Relaxed crystal structures

MgSb2Se4 (Pnma), relaxed in r2SCAN:
{"group": "Pnma", "cell": {"a": 12.069, "b": 3.998, "c": 15.584}, "sites": [["Mg", "4c", 0.3201, 0.25, 0.3346], ["Sb", "4c", 0.1462, 0.25, 0.0479], ["Sb", "4c", 0.0471, 0.75, 0.3787], ["Se", "4c", 0.1978, 0.75, 0.2643], ["Se", "4c", 0.4203, 0.25, 0.1772], ["Se", "4c", 0.2187, 0.25, 0.4892], ["Se", "4c", 0.4595, 0.75, 0.402]]}

MgAs2Se4 (C2/m), relaxed in r2SCAN:
{"group": "C2/m", "cell": {"a": 13.468, "b": 3.77, "c": 7.291, "beta": 99.93}, "sites": [["Mg", "2a", 0, 0, 0], ["As", "4i", 0.2847, 0, 0.773], ["Se", "4i", 0.1178, 0, 0.3477], ["Se", "4i", 0.3735, 0, 0.0891]]}

MgSb2Se2S2 (C2/m), relaxed in r2SCAN:
{"group": "C2/m", "cell": {"a": 12.709, "b": 3.868, "c": 8.27, "beta": 104.57}, "sites": [["Mg", "2a", 0, 0, 0], ["Sb", "4i", 0.2574, 0, 0.7693], ["Se", "4i", 0.1234, 0, 0.3238], ["S", "4i", 0.3747, 0, 0.0551]]}

MgSb2Se2S2 (Pnma), relaxed in r2SCAN:
{"group": "Pnma", "cell": {"a": 12.115, "b": 3.906, "c": 15.177}, "sites": [["Mg", "4c", 0.3227, 0.25, 0.3433], ["Sb", "4c", 0.1372, 0.25, 0.0565], ["Sb", "4c", 0.0571, 0.75, 0.3774], ["S", "4c", 0.2094, 0.75, 0.2752], ["Se", "4c", 0.4351, 0.25, 0.1868], ["Se", "4c", 0.2228, 0.25, 0.503], ["S", "4c", 0.4506, 0.75, 0.4097]]}

MgGeSe2 (R-3m), relaxed in r2SCAN:
{"group": "R-3m", "cell": {"a": 3.95, "c": 19.31}, "sites": [["Mg", "3a", 0, 0, 0], ["Ge", "3b", 0, 0, 0.5], ["Se", "6c", 0, 0, 0.2532]]}

GeSe (Fm-3m), relaxed in r2SCAN:
{"group": "Fm-3m", "cell": {"a": 5.619}, "sites": [["Ge", "4a", 0, 0, 0], ["Se", "4b", 0.5, 0.5, 0.5]]}

MgThSe3 (Cmcm), relaxed in r2SCAN:
{"group": "Cmcm", "cell": {"a": 4.053, "b": 12.912, "c": 9.37}, "sites": [["Mg", "4a", 0, 0, 0], ["Th", "4c", 0, 0.2515, 0.25], ["Se", "4c", 0, 0.916, 0.25], ["Se", "8f", 0, 0.6446, 0.0598]]}

Mg3Sb2Se6 (C2/m), relaxed in r2SCAN:
{"group": "C2/m", "cell": {"a": 6.925, "b": 12.038, "c": 6.966, "beta": 110.21}, "sites": [["Mg", "2a", 0, 0, 0], ["Mg", "4g", 0, 0.332, 0], ["Sb", "4h", 0, 0.1685, 0.5], ["Se", "4i", 0.2461, 0, 0.7849], ["Se", "8j", 0.2415, 0.1744, 0.2396]]}

LaMg3Sb5Se6S6 (Cm), relaxed in r2SCAN:
{"group": "Cm", "cell": {"a": 12.668, "b": 11.77, "c": 7.959, "beta": 103.48}, "sites": [["Mg", "2a", 0, 0, 0], ["Mg", "4b", -0.0029, 0.339, -0.0163], ["La", "2a", 0.2257, 0, 0.7351], ["Sb", "4b", 0.2682, 0.3349, 0.7423], ["Sb", "2a", 0.7372, 0, 0.2175], ["Sb", "4b", 0.753, 0.3321, 0.2182], ["Se", "2a", 0.1316, 0, 0.3245], ["Se", "4b", 0.1245, 0.3304, 0.3147], ["Se", "2a", 0.8918, 0, 0.6578], ["Se", "4b", 0.8814, 0.327, 0.648], ["S", "2a", 0.3737, 0, 0.0579], ["S", "4b", 0.3775, 0.3313, 0.046], ["S", "2a", 0.6213, 0, 0.9248], ["S", "4b", 0.626, 0.3352, 0.9262]]}

LaMg3Sb5Se6S6 (Cm), relaxed in r2SCANh:
{"group": "Cm", "cell": {"a": 12.67, "b": 11.743, "c": 7.997, "beta": 103.69}, "sites": [["Mg", "2a", 0, 0, 0], ["Mg", "4b", -0.0035, 0.3393, -0.0167], ["La", "2a", 0.2258, 0, 0.736], ["Sb", "4b", 0.2691, 0.3354, 0.7427], ["Sb", "2a", 0.7361, 0, 0.2164], ["Sb", "4b", 0.7523, 0.332, 0.2166], ["Se", "2a", 0.133, 0, 0.3232], ["Se", "4b", 0.1247, 0.33, 0.3122], ["Se", "2a", 0.8918, 0, 0.6588], ["Se", "4b", 0.8808, 0.3265, 0.6494], ["S", "2a", 0.3734, 0, 0.0564], ["S", "4b", 0.3772, 0.3315, 0.0439], ["S", "2a", 0.621, 0, 0.9259], ["S", "4b", 0.6261, 0.3355, 0.9271]]}

YMg3Sb5Se6S6 (Cm), relaxed in r2SCANh:
{"group": "Cm", "cell": {"a": 12.711, "b": 11.703, "c": 7.721, "beta": 102.2}, "sites": [["Mg", "2a", 0, 0, 0], ["Mg", "4b", -0.004, 0.3372, -0.0158], ["Y", "2a", 0.2417, 0, 0.7592], ["Sb", "4b", 0.2686, 0.3352, 0.7451], ["Sb", "2a", 0.7314, 0, 0.2208], ["Sb", "4b", 0.7475, 0.3336, 0.2256], ["Se", "2a", 0.1297, 0, 0.345], ["Se", "4b", 0.1185, 0.3292, 0.3201], ["Se", "2a", 0.8904, 0, 0.6522], ["Se", "4b", 0.8779, 0.3316, 0.6472], ["S", "2a", 0.3758, 0, 0.0684], ["S", "4b", 0.3778, 0.3323, 0.0514], ["S", "2a", 0.6192, 0, 0.9222], ["S", "4b", 0.6285, 0.3412, 0.9217]]}

Mg3InSb5Se6S6 (Cm), relaxed in r2SCANh:
{"group": "Cm", "cell": {"a": 12.754, "b": 11.569, "c": 8.03, "beta": 102.81}, "sites": [["Mg", "2a", 0, 0, 0], ["Mg", "4b", -0.0043, 0.3361, -0.0033], ["In", "2a", 0.2634, 0, 0.8216], ["Sb", "4b", 0.2634, 0.3349, 0.7592], ["Sb", "2a", 0.7324, 0, 0.2268], ["Sb", "4b", 0.744, 0.3358, 0.2353], ["Se", "2a", 0.123, 0, 0.3303], ["Se", "4b", 0.1175, 0.3288, 0.3209], ["Se", "2a", 0.8845, 0, 0.6631], ["Se", "4b", 0.867, 0.3412, 0.671], ["S", "2a", 0.3888, 0, 0.1029], ["S", "4b", 0.3764, 0.334, 0.0502], ["S", "2a", 0.6204, 0, 0.9377], ["S", "4b", 0.6337, 0.3445, 0.9342]]}

LaMg5Sb9Se9S11 (P1), relaxed in r2SCAN:
{"group": "P1", "cell": {"a": 11.626, "b": 11.623, "c": 8.044, "alpha": 97.57, "beta": 97.41, "gamma": 114}, "sites": [["Mg", "1a", 0, 0, 0.996], ["Mg", "1a", 0.8035, 0.2053, 0.9875], ["Mg", "1a", 0.2045, 0.8043, 0.9857], ["Mg", "1a", 0.5968, 0.4, 0.9793], ["Mg", "1a", 0.3964, 0.5944, 0.9725], ["La", "1a", 0.2287, 0.2303, 0.7296], ["Sb", "1a", 0.0639, 0.4663, 0.7433], ["Sb", "1a", 0.4681, 0.0639, 0.7392], ["Sb", "1a", 0.863, 0.6628, 0.7548], ["Sb", "1a", 0.6641, 0.8631, 0.7536], ["Sb", "1a", 0.7362, 0.7378, 0.2202], ["Sb", "1a", 0.5423, 0.94, 0.2156], ["Sb", "1a", 0.9411, 0.545, 0.2186], ["Sb", "1a", 0.3572, 0.1568, 0.2123], ["Sb", "1a", 0.1569, 0.3589, 0.2142], ["Se", "1a", 0.1356, 0.1364, 0.3207], ["Se", "1a", 0.9296, 0.328, 0.3104], ["Se", "1a", 0.326, 0.9291, 0.3083], ["Se", "1a", 0.7205, 0.521, 0.3155], ["Se", "1a", 0.5185, 0.7203, 0.3132], ["Se", "1a", 0.8858, 0.8851, 0.6588], ["Se", "1a", 0.6891, 0.0826, 0.6565], ["Se", "1a", 0.0828, 0.6869, 0.6573], ["Se", "1a", 0.4869, 0.2764, 0.6459], ["S", "1a", 0.2664, 0.4787, 0.6634], ["S", "1a", 0.3758, 0.3757, 0.0529], ["S", "1a", 0.1756, 0.5761, 0.0429], ["S", "1a", 0.5752, 0.1764, 0.0397], ["S", "1a", 0.9796, 0.7796, 0.0474], ["S", "1a", 0.7793, 0.9802, 0.0468], ["S", "1a", 0.6238, 0.6244, 0.9243], ["S", "1a", 0.4274, 0.8232, 0.9234], ["S", "1a", 0.8242, 0.4293, 0.9268], ["S", "1a", 0.2253, 0.0304, 0.9237], ["S", "1a", 0.0306, 0.2271, 0.9274]]}

LaMg5Sb9Se9S11 (Cm), relaxed in r2SCAN:
{"group": "Cm", "cell": {"a": 12.658, "b": 19.479, "c": 7.979, "beta": 103.55}, "sites": [["Mg", "2a", 0, 0, 0.998], ["Mg", "4b", 0.0007, 0.2004, 0.9797], ["Mg", "4b", 0.9939, 0.4017, 0.9706], ["La", "2a", 0.2188, 0, 0.7089], ["Sb", "4b", 0.2618, 0.2023, 0.7318], ["Sb", "4b", 0.2614, 0.4008, 0.7495], ["Sb", "2a", 0.7331, 0, 0.2173], ["Sb", "4b", 0.7375, 0.1993, 0.2117], ["Sb", "4b", 0.7533, 0.4011, 0.2037], ["S", "2a", 0.1395, 0, 0.3037], ["Se", "4b", 0.1233, 0.1975, 0.3031], ["Se", "4b", 0.1153, 0.3993, 0.3107], ["Se", "2a", 0.8845, 0, 0.6534], ["Se", "4b", 0.8823, 0.1968, 0.6486], ["Se", "4b", 0.8763, 0.3951, 0.6354], ["S", "2a", 0.3679, 0, 0.0363], ["S", "4b", 0.3721, 0.1994, 0.0337], ["S", "4b", 0.3771, 0.3999, 0.0447], ["S", "2a", 0.6212, 0, 0.9194], ["S", "4b", 0.6226, 0.1976, 0.9177], ["S", "4b", 0.6234, 0.4022, 0.9144]]}

LaMg5Sb9Se9S11 (Cm), relaxed in r2SCAN:
{"group": "Cm", "cell": {"a": 13.029, "b": 19.496, "c": 7.975, "beta": 102.59}, "sites": [["La", "2a", 0.0015, 0, 1.0082], ["Mg", "4b", -0.0008, 0.2042, 0.9745], ["Mg", "4b", 0.9948, 0.4006, 0.975], ["Mg", "2a", 0.2671, 0, 0.7972], ["Sb", "4b", 0.2662, 0.1969, 0.7387], ["Sb", "4b", 0.259, 0.3956, 0.7399], ["Sb", "2a", 0.7218, 0, 0.2156], ["Sb", "4b", 0.729, 0.2033, 0.2084], ["Sb", "4b", 0.7576, 0.402, 0.2117], ["S", "2a", 0.1559, 0, 0.3216], ["Se", "4b", 0.1168, 0.1949, 0.2984], ["Se", "4b", 0.1138, 0.3981, 0.3141], ["Se", "2a", 0.8704, 0, 0.6403], ["Se", "4b", 0.8822, 0.1987, 0.6437], ["Se", "4b", 0.8706, 0.4047, 0.6541], ["S", "2a", 0.3821, 0, 0.0838], ["S", "4b", 0.3736, 0.2001, 0.0365], ["S", "4b", 0.3674, 0.3894, 0.0363], ["S", "2a", 0.6176, 0, 0.92], ["S", "4b", 0.619, 0.1986, 0.916], ["S", "4b", 0.6432, 0.4032, 0.9121]]}
